Relaxed structures: GaAs0.6875P0.3125/MgS on GaAs(110)

Each layer is strained to the substrate's lattice, and an alloy is one quasirandom cell.

A superlattice of the two layers (As22Ga32Mg32P10S32), relaxed in r2SCAN:
128
Lattice="7.9917 0 0 0 11.302 0 0 0 31.6381" pbc="T T T"
As 5.993 4.35 0.938
As 1.999 4.352 0.935
As 1.998 9.988 0.949
Ga 4.034 0.025 1.026
Ga 7.954 0.028 1.048
Ga -0.001 5.73 1.035
P 5.995 10.012 0.996
Ga 3.997 5.733 1.058
As 4 1.552 2.924
Ga 2 2.981 2.941
Ga 5.991 2.984 2.948
As 7.985 7.275 2.927
As 7.988 1.552 2.96
As 4.002 7.273 2.966
Ga 1.996 8.691 3.002
Ga 5.995 8.723 2.977
Ga 3.997 0.078 4.893
As 1.998 4.395 4.933
As 5.994 4.396 4.933
Ga 7.986 5.81 4.889
P 1.998 10.051 4.941
P 5.993 10.052 4.945
Ga 7.99 0.103 4.96
Ga 4.003 5.835 4.962
Ga 2.044 8.627 6.842
As 4.002 1.541 6.851
P 7.983 1.534 6.865
Ga 1.95 2.912 6.88
Ga 6.041 2.923 6.875
P 4.003 7.258 6.863
As 7.986 7.26 6.85
Ga 5.95 8.658 6.879
Ga 4.043 0.109 8.822
Ga 7.945 0.134 8.781
As 1.999 4.395 8.83
As 5.992 4.397 8.833
Ga 0 5.817 8.821
Ga 3.995 5.845 8.777
P 5.994 10.047 8.823
As 1.998 10.052 8.833
As 4.005 1.534 10.801
As 7.983 1.536 10.795
Ga 2.004 2.955 10.811
Ga 5.988 2.972 10.827
As 4.003 7.258 10.789
As 7.983 7.256 10.796
Ga 5.998 8.706 10.797
Ga 1.992 8.671 10.854
Ga 3.998 0.091 12.774
Ga 7.99 0.115 12.802
As 2.001 4.406 12.788
As 5.991 4.408 12.806
Ga 7.989 5.822 12.767
Ga 3.999 5.853 12.798
P 1.998 10.061 12.79
P 5.995 10.06 12.767
Ga 2.035 8.545 14.607
Ga 5.958 8.541 14.591
P 0.001 1.505 14.719
Ga 1.96 2.829 14.652
Ga 6.032 2.825 14.662
P 3.995 7.225 14.711
As 3.995 1.483 14.765
As 0.001 7.2 14.757
Mg 3.996 5.576 16.637
S 2.001 4.111 16.672
S 5.991 4.111 16.677
Mg 0 5.535 16.727
S 1.995 9.765 16.669
S 5.996 9.765 16.655
Mg 0.001 11.214 16.671
Mg 3.994 11.175 16.76
S 0 1.272 18.702
S 3.996 1.277 18.748
Mg 1.999 2.673 18.671
Mg 5.993 2.673 18.673
S -0.001 6.92 18.733
S 3.996 6.916 18.688
Mg 1.997 8.316 18.658
Mg 5.995 8.317 18.653
S 1.998 9.742 20.649
S 5.994 9.741 20.649
S 1.998 4.097 20.66
S 5.993 4.098 20.66
Mg 0 5.502 20.704
Mg 3.996 5.507 20.676
Mg 3.996 11.147 20.707
Mg 0 11.152 20.679
Mg 5.994 2.681 22.649
Mg 1.998 8.333 22.645
Mg 5.994 8.335 22.65
S 0 1.271 22.666
S 3.996 1.273 22.682
Mg 1.998 2.681 22.65
S 0 6.928 22.68
S 3.996 6.926 22.665
S 1.998 4.101 24.636
S 5.994 4.1 24.633
S 1.998 9.749 24.633
S 5.994 9.746 24.645
Mg -0.001 5.508 24.662
Mg 3.996 5.51 24.656
Mg -0.001 11.157 24.656
Mg 3.996 11.155 24.663
Mg 1.998 2.677 26.616
Mg 5.994 2.673 26.61
Mg 1.998 8.324 26.612
Mg 5.994 8.325 26.633
S 0.001 1.266 26.653
S 3.995 1.268 26.652
S 0 6.919 26.655
S 3.996 6.917 26.656
S 1.998 4.095 28.594
S 5.994 4.096 28.58
Mg 7.989 5.494 28.643
S 1.998 9.744 28.585
S 5.994 9.74 28.616
Mg 3.998 11.136 28.633
Mg 7.989 11.138 28.639
Mg 3.999 5.497 28.65
S 4.007 1.271 30.624
S 7.981 1.271 30.64
Mg 2 2.695 30.595
Mg 5.992 2.712 30.585
S 4.01 6.955 30.643
S 7.978 6.955 30.625
Mg 1.996 8.359 30.594
Mg 5.996 8.415 30.673
